Relaxed surfaces of HgCd2ZnTe4 (P-4m2)

Miller indices refer to the conventional cell with roughly a = 4.5 Å, c = 12.8 Å. A slab's termination, or an adsorbate's site, needn't be the most stable one. Unless it was free, the lattice is the bulk crystal's, which may come from another functional.

A (114) slab (8 Cd, 4 Hg, 16 Te and 4 Zn atoms), relaxed in r2SCAN+rVV10 with the first 16 atoms held:
32
Lattice="6.3876 0 0 0 18.1634 0 0 0 21.4575" pbc="T T F"
Te 4.791 2.232 9.46
Cd 0 4.55 9.507
Te 4.791 6.859 9.546
Zn 0 0.096 9.594
Hg 0 9.178 9.594
Te 4.791 11.497 9.641
Cd 0 13.806 9.68
Te 4.791 16.124 9.727
Te 1.597 18.149 11.731
Cd 3.194 2.304 11.778
Te 1.597 4.613 11.816
Hg 3.194 6.932 11.864
Te 1.597 9.25 11.912
Zn 3.194 16.013 11.864
Cd 3.194 11.56 11.95
Te 1.597 13.878 11.997
Te 1.495 4.434 7.102
Te 1.326 9.165 7.079
Te 1.323 13.789 7.171
Te 1.309 0.209 7.306
Cd 2.623 6.848 7.819
Hg 2.621 11.462 7.896
Zn 2.664 2.306 7.963
Cd 2.66 16.057 7.963
Cd 5.854 0.053 13.495
Zn 5.858 13.804 13.494
Hg 5.815 4.648 13.562
Cd 5.817 9.261 13.639
Te 4.503 15.9 14.152
Te 4.517 2.32 14.286
Te 4.52 6.944 14.378
Te 4.689 11.675 14.356

A (114) slab with O added as an adsorbate (8 Cd, 4 Hg, 1 O, 16 Te and 4 Zn atoms), relaxed in r2SCAN+rVV10 with the first 16 atoms held:
33
Lattice="6.3876 0 0 0 18.1634 0 0 0 21.4575" pbc="T T F"
Te 1.326 9.165 5.829
Te 1.495 4.434 5.852
Te 1.323 13.789 5.921
Te 1.309 0.209 6.056
Cd 2.623 6.848 6.569
Hg 2.621 11.462 6.646
Zn 2.664 2.306 6.713
Cd 2.66 16.057 6.713
Te 4.791 2.232 8.21
Zn 0 0.096 8.344
Cd 0 4.55 8.257
Te 4.791 6.859 8.296
Hg 0 9.178 8.344
Te 4.791 11.497 8.391
Cd 0 13.806 8.43
Te 4.791 16.124 8.477
Te 1.624 4.58 10.54
Te 1.61 18.158 10.459
Cd 3.291 2.283 10.639
Te 1.775 13.912 10.59
Hg 3.346 6.892 10.739
Te 1.579 9.16 10.684
Zn 3.29 16.063 10.654
Cd 3.25 11.478 10.819
Cd 5.924 0.017 12.265
Hg 5.931 4.45 12.314
Zn 6.213 14.085 12.27
Cd 5.798 8.922 12.392
O 6.219 12.326 12.856
Te 4.563 15.881 12.95
Te 4.55 2.218 13.148
Te 4.529 6.654 13.257
Te 4.64 11.282 13.261

A (114) slab with O added as an adsorbate (8 Cd, 4 Hg, 1 O, 16 Te and 4 Zn atoms), relaxed in r2SCAN+rVV10 with the first 16 atoms held:
33
Lattice="6.3876 0 0 0 18.1634 0 0 0 21.4575" pbc="T T F"
Te 1.326 9.165 5.829
Te 1.495 4.434 5.852
Te 1.323 13.789 5.921
Te 1.309 0.209 6.056
Cd 2.623 6.848 6.569
Hg 2.621 11.462 6.646
Zn 2.664 2.306 6.713
Cd 2.66 16.057 6.713
Te 4.791 2.232 8.21
Zn 0 0.096 8.344
Cd 0 4.55 8.257
Te 4.791 6.859 8.296
Hg 0 9.178 8.344
Te 4.791 11.497 8.391
Cd 0 13.806 8.43
Te 4.791 16.124 8.477
Te 1.597 18.151 10.445
Cd 3.247 2.307 10.621
Te 1.629 4.636 10.575
Te 1.77 9.158 10.56
Te 1.616 13.858 10.713
Zn 3.216 16.021 10.655
Cd 3.279 11.537 10.786
Hg 3.578 6.848 10.856
Zn 5.904 13.852 12.23
Cd 5.888 18.148 12.219
Hg 5.908 4.415 12.33
Cd 6.277 9.635 12.481
Te 4.502 15.885 12.934
Te 4.51 2.17 13.123
Te 4.746 11.754 13.179
Te 4.579 6.61 13.425
O 5.98 7.872 13.605

A (114) slab with O added as an adsorbate (8 Cd, 4 Hg, 1 O, 16 Te and 4 Zn atoms), relaxed in r2SCAN+rVV10 with the first 16 atoms held:
33
Lattice="6.3876 0 0 0 18.1634 0 0 0 21.4575" pbc="T T F"
Te 1.326 9.165 5.829
Te 1.495 4.434 5.852
Te 1.323 13.789 5.921
Te 1.309 0.209 6.056
Cd 2.623 6.848 6.569
Hg 2.621 11.462 6.646
Zn 2.664 2.306 6.713
Cd 2.66 16.057 6.713
Te 4.791 2.232 8.21
Zn 0 0.096 8.344
Cd 0 4.55 8.257
Te 4.791 6.859 8.296
Hg 0 9.178 8.344
Te 4.791 11.497 8.391
Cd 0 13.806 8.43
Te 4.791 16.124 8.477
O 1.705 14.628 9.877
Zn 2.993 15.954 10.419
Te 1.487 18.149 10.501
Cd 3.27 2.204 10.629
Te 1.621 4.501 10.559
Te 1.681 8.975 10.615
Hg 3.439 6.701 10.786
Cd 3.448 11.171 10.844
Te 1.3 13.114 11.093
Cd 5.677 17.906 12.18
Hg 5.932 4.344 12.368
Zn 5.529 13.552 12.396
Cd 6.027 8.977 12.464
Te 4.14 15.653 12.775
Te 4.534 2.096 13.134
Te 4.687 6.687 13.267
Te 4.72 11.274 13.334

A (114) slab with O added as an adsorbate (8 Cd, 4 Hg, 1 O, 16 Te and 4 Zn atoms), relaxed in r2SCAN+rVV10 with the first 16 atoms held:
33
Lattice="6.3876 0 0 0 18.1634 0 0 0 21.4575" pbc="T T F"
Te 1.326 9.165 5.829
Te 1.495 4.434 5.852
Te 1.323 13.789 5.921
Te 1.309 0.209 6.056
Cd 2.623 6.848 6.569
Hg 2.621 11.462 6.646
Zn 2.664 2.306 6.713
Cd 2.66 16.057 6.713
Te 4.791 2.232 8.21
Zn 0 0.096 8.344
Cd 0 4.55 8.257
Te 4.791 6.859 8.296
Hg 0 9.178 8.344
Te 4.791 11.497 8.391
Cd 0 13.806 8.43
Te 4.791 16.124 8.477
Te 1.582 0.049 10.471
Te 1.767 4.732 10.453
Cd 3.266 2.355 10.601
Te 1.671 9.195 10.65
Te 1.609 13.914 10.709
Zn 3.205 16.072 10.651
Cd 3.221 11.56 10.778
Hg 3.665 7.018 10.891
Cd 5.852 0.05 12.236
Zn 5.893 13.91 12.217
Hg 6.286 4.071 12.285
Cd 5.93 9.491 12.385
Te 4.487 15.946 12.937
Te 4.507 2.286 13.147
Te 4.718 11.826 13.15
O 6.34 6.089 13.292
Te 4.773 7.152 13.404

A (114) slab with S added as an adsorbate (8 Cd, 4 Hg, 1 S, 16 Te and 4 Zn atoms), relaxed in r2SCAN+rVV10 with the first 16 atoms held:
33
Lattice="6.3876 0 0 0 18.1634 0 0 0 21.4575" pbc="T T F"
Te 1.326 9.165 5.829
Te 1.495 4.434 5.852
Te 1.323 13.789 5.921
Te 1.309 0.209 6.056
Cd 2.623 6.848 6.569
Hg 2.621 11.462 6.646
Zn 2.664 2.306 6.713
Cd 2.66 16.057 6.713
Te 4.791 2.232 8.21
Zn 0 0.096 8.344
Cd 0 4.55 8.257
Te 4.791 6.859 8.296
Hg 0 9.178 8.344
Te 4.791 11.497 8.391
Cd 0 13.806 8.43
Te 4.791 16.124 8.477
Te 1.628 4.583 10.537
Te 1.606 18.15 10.465
Cd 3.287 2.277 10.64
Te 1.719 13.927 10.612
Hg 3.324 6.915 10.744
Te 1.594 9.224 10.69
Zn 3.288 16.055 10.652
Cd 3.294 11.576 10.81
Hg 5.923 4.426 12.301
Cd 5.909 18.125 12.269
Cd 5.789 8.931 12.354
Zn 6.299 14.001 12.488
Te 4.556 15.816 12.94
Te 4.558 2.187 13.141
Te 4.548 6.646 13.238
Te 4.389 11.131 13.387
S 0.181 12.136 13.683

A (114) slab with S added as an adsorbate (8 Cd, 4 Hg, 1 S, 16 Te and 4 Zn atoms), relaxed in r2SCAN+rVV10 with the first 16 atoms held:
33
Lattice="6.3876 0 0 0 18.1634 0 0 0 21.4575" pbc="T T F"
Te 1.326 9.165 5.829
Te 1.495 4.434 5.852
Te 1.323 13.789 5.921
Te 1.309 0.209 6.056
Cd 2.623 6.848 6.569
Hg 2.621 11.462 6.646
Zn 2.664 2.306 6.713
Cd 2.66 16.057 6.713
Te 4.791 2.232 8.21
Zn 0 0.096 8.344
Cd 0 4.55 8.257
Te 4.791 6.859 8.296
Hg 0 9.178 8.344
Te 4.791 11.497 8.391
Cd 0 13.806 8.43
Te 4.791 16.124 8.477
Te 1.543 0.023 10.456
Te 1.643 4.623 10.558
Te 1.711 9.233 10.613
Te 1.722 13.834 10.607
Zn 3.205 16.065 10.601
Cd 3.296 2.294 10.658
Hg 3.386 6.886 10.771
Cd 3.372 11.535 10.829
Cd 5.961 0.028 12.41
Hg 5.942 4.667 12.384
Cd 5.995 9.341 12.399
Zn 6.348 13.809 12.494
Te 4.622 2.349 13.133
Te 3.792 16.32 13.134
Te 4.698 7.019 13.222
Te 4.897 11.786 13.171
S 6.156 15.782 13.619

A (114) slab with S added as an adsorbate (8 Cd, 4 Hg, 1 S, 16 Te and 4 Zn atoms), relaxed in r2SCAN+rVV10 with the first 16 atoms held:
33
Lattice="6.3876 0 0 0 18.1634 0 0 0 21.4575" pbc="T T F"
Te 1.326 9.165 5.829
Te 1.495 4.434 5.852
Te 1.323 13.789 5.921
Te 1.309 0.209 6.056
Cd 2.623 6.848 6.569
Hg 2.621 11.462 6.646
Zn 2.664 2.306 6.713
Cd 2.66 16.057 6.713
Te 4.791 2.232 8.21
Zn 0 0.096 8.344
Cd 0 4.55 8.257
Te 4.791 6.859 8.296
Hg 0 9.178 8.344
Te 4.791 11.497 8.391
Cd 0 13.806 8.43
Te 4.791 16.124 8.477
Te 1.591 18.142 10.445
Cd 3.189 2.342 10.595
Te 1.632 4.716 10.588
Te 1.734 9.21 10.57
Te 1.626 13.84 10.707
Zn 3.214 16.008 10.654
Cd 3.313 11.536 10.798
Hg 3.635 7.07 10.865
Hg 5.885 4.213 12.206
Zn 5.92 13.78 12.231
Cd 5.868 18.069 12.201
Cd 6.368 9.523 12.709
Te 4.5 15.803 12.929
Te 4.454 2.072 13.106
Te 4.781 11.674 13.187
Te 4.503 6.434 13.417
S 0.213 7.43 13.971

A (114) slab with S added as an adsorbate (8 Cd, 4 Hg, 1 S, 16 Te and 4 Zn atoms), relaxed in r2SCAN+rVV10 with the first 16 atoms held:
33
Lattice="6.3876 0 0 0 18.1634 0 0 0 21.4575" pbc="T T F"
Te 1.326 9.165 5.829
Te 1.495 4.434 5.852
Te 1.323 13.789 5.921
Te 1.309 0.209 6.056
Cd 2.623 6.848 6.569
Hg 2.621 11.462 6.646
Zn 2.664 2.306 6.713
Cd 2.66 16.057 6.713
Te 4.791 2.232 8.21
Zn 0 0.096 8.344
Cd 0 4.55 8.257
Te 4.791 6.859 8.296
Hg 0 9.178 8.344
Te 4.791 11.497 8.391
Cd 0 13.806 8.43
Te 4.791 16.124 8.477
Te 1.615 0.036 10.448
Cd 3.307 2.341 10.618
Te 1.597 4.567 10.577
Te 1.665 9.126 10.647
Te 1.603 13.906 10.712
Zn 3.212 16.054 10.654
Hg 3.5 6.675 10.787
Cd 3.179 11.524 10.771
Cd 5.915 0.054 12.227
Cd 5.867 9.582 12.232
Zn 5.879 13.934 12.212
Hg 6.193 4.339 12.808
Te 4.497 15.982 12.936
Te 4.679 11.867 13.141
Te 4.538 2.257 13.155
Te 4.366 7.432 13.316
S 0.161 6.543 13.827

A (114) slab with S added as an adsorbate (8 Cd, 4 Hg, 1 S, 16 Te and 4 Zn atoms), relaxed in r2SCAN+rVV10 with the first 16 atoms held:
33
Lattice="6.3876 0 0 0 18.1634 0 0 0 21.4575" pbc="T T F"
Te 1.326 9.165 5.829
Te 1.495 4.434 5.852
Te 1.323 13.789 5.921
Te 1.309 0.209 6.056
Cd 2.623 6.848 6.569
Hg 2.621 11.462 6.646
Zn 2.664 2.306 6.713
Cd 2.66 16.057 6.713
Te 4.791 2.232 8.21
Zn 0 0.096 8.344
Cd 0 4.55 8.257
Te 4.791 6.859 8.296
Hg 0 9.178 8.344
Te 4.791 11.497 8.391
Cd 0 13.806 8.43
Te 4.791 16.124 8.477
Te 1.63 4.605 10.547
Te 1.608 18.155 10.467
Cd 3.28 2.299 10.639
Te 1.588 9.184 10.647
Cd 3.229 11.535 10.743
Te 1.7 13.912 10.651
Zn 3.28 16.059 10.657
Hg 3.379 6.897 10.772
Hg 5.932 4.522 12.344
Cd 5.914 18.154 12.282
Cd 5.851 9.124 12.422
Zn 6.237 13.923 12.474
Te 4.568 15.824 12.934
S 4.063 10.881 13.038
Te 4.578 2.24 13.127
Te 4.616 6.785 13.26
Te 6.169 11.806 13.951

A (114) slab (8 Cd, 4 Hg, 16 Te and 4 Zn atoms), relaxed in r2SCAN+rVV10 with the first 16 atoms held:
32
Lattice="6.3876 0 0 0 18.1634 0 0 0 21.4575" pbc="T T F"
Te 1.326 9.165 5.829
Te 1.495 4.434 5.852
Te 1.323 13.789 5.921
Te 1.309 0.209 6.056
Cd 2.623 6.848 6.569
Hg 2.621 11.462 6.646
Zn 2.664 2.306 6.713
Cd 2.66 16.057 6.713
Te 4.791 2.232 8.21
Zn 0 0.096 8.344
Cd 0 4.55 8.257
Te 4.791 6.859 8.296
Hg 0 9.178 8.344
Te 4.791 11.497 8.391
Cd 0 13.806 8.43
Te 4.791 16.124 8.477
Te 1.609 0.016 10.46
Te 1.642 4.639 10.549
Cd 3.286 2.323 10.64
Te 1.695 9.212 10.605
Te 1.63 13.87 10.71
Zn 3.224 16.036 10.663
Hg 3.408 6.909 10.773
Cd 3.287 11.557 10.807
Zn 5.923 13.821 12.248
Cd 5.9 0.061 12.255
Hg 5.94 4.627 12.352
Cd 5.984 9.258 12.393
Te 4.546 15.906 12.923
Te 4.595 2.334 13.124
Te 4.685 6.95 13.241
Te 4.821 11.66 13.153
